Relaxed point defects in Sc3In2Te6 (C2/m)

Each is one defect in a periodic cell, named by the atoms that it adds and removes. Nearby atoms may have rearranged, and its site needn't be the most stable one. Unless it was free, the lattice is the bulk crystal's, which may come from another functional.

One interstitial S atom (In12SSc18Te36), relaxed in r2SCAN+rVV10 with the lattice free:
67
Lattice="0.0167 -12.5034 -0.0735 -10.8188 -18.7406 -0.116 22.8454 56.1424 -14.9047" pbc="T T T"
Sc 12.009 24.906 -15.042
Sc 19.249 41.439 -14.983
Sc 19.227 49.833 -14.933
Sc 22.805 51.867 -14.903
Te 16.846 33.127 -13.597
Te 13.211 31.035 -13.496
Te 9.606 20.652 -13.405
Te 9.595 24.85 -13.433
Te 13.251 26.927 -13.383
Te 9.63 28.99 -13.425
Te 16.824 37.325 -13.395
Te 16.809 41.476 -13.388
Te 13.264 35.167 -13.264
In 7.303 16.565 -11.28
In 7.131 20.702 -11.279
In 14.464 29.201 -11.297
In 10.648 22.862 -11.232
In 10.864 26.987 -11.218
Te 16.249 31.988 -11.044
In 14.168 33.862 -10.901
Te 4.801 8.342 -9.146
Te 8.464 14.527 -9.079
Te 4.828 16.66 -9.073
Te 8.409 18.705 -9.08
Te 12.11 20.705 -9.142
Te 8.329 22.901 -9.096
Te 12.025 24.915 -9.013
Te 12.059 29.109 -9.045
S 4.805 12.425 -8.553
Sc 2.411 4.094 -7.48
Sc 6.026 6.286 -7.477
Sc 2.403 8.307 -7.487
Sc 9.63 12.429 -7.453
Sc 5.996 14.437 -7.46
Sc 5.965 10.409 -7.447
Sc 2.513 12.392 -7.445
Sc 9.655 16.581 -7.449
Sc 9.523 20.828 -7.431
Te 0.049 -0.02 -5.958
Te 0.008 -4.211 -5.861
Te -0.014 4.071 -5.85
Te 3.617 2.04 -5.802
Te 3.628 6.186 -5.812
Te 7.212 8.316 -5.786
Te 7.187 16.581 -5.813
Te 3.588 10.314 -5.714
Te 7.267 12.447 -5.736
In -2.4 -8.368 -3.807
In -2.401 -4.189 -3.789
In 1.151 -2.135 -3.79
In 1.192 1.985 -3.825
In 4.866 4.109 -3.763
In 4.786 8.225 -3.666
Te -4.8 -16.723 -1.81
Te -4.807 -12.591 -1.778
Te -1.164 -10.508 -1.792
Te 2.383 4.044 -1.763
Te -4.819 -8.428 -1.725
Te -1.242 -6.309 -1.721
Te 2.369 -4.207 -1.733
Te 2.33 -0.064 -1.654
Te -1.173 -2.147 -1.622
Sc -7.245 -20.857 -0.188
Sc -7.283 -12.638 -0.201
Sc -7.23 -16.715 -0.131
Sc -3.511 -10.473 -0.114
Sc 0.004 -8.442 -0.082
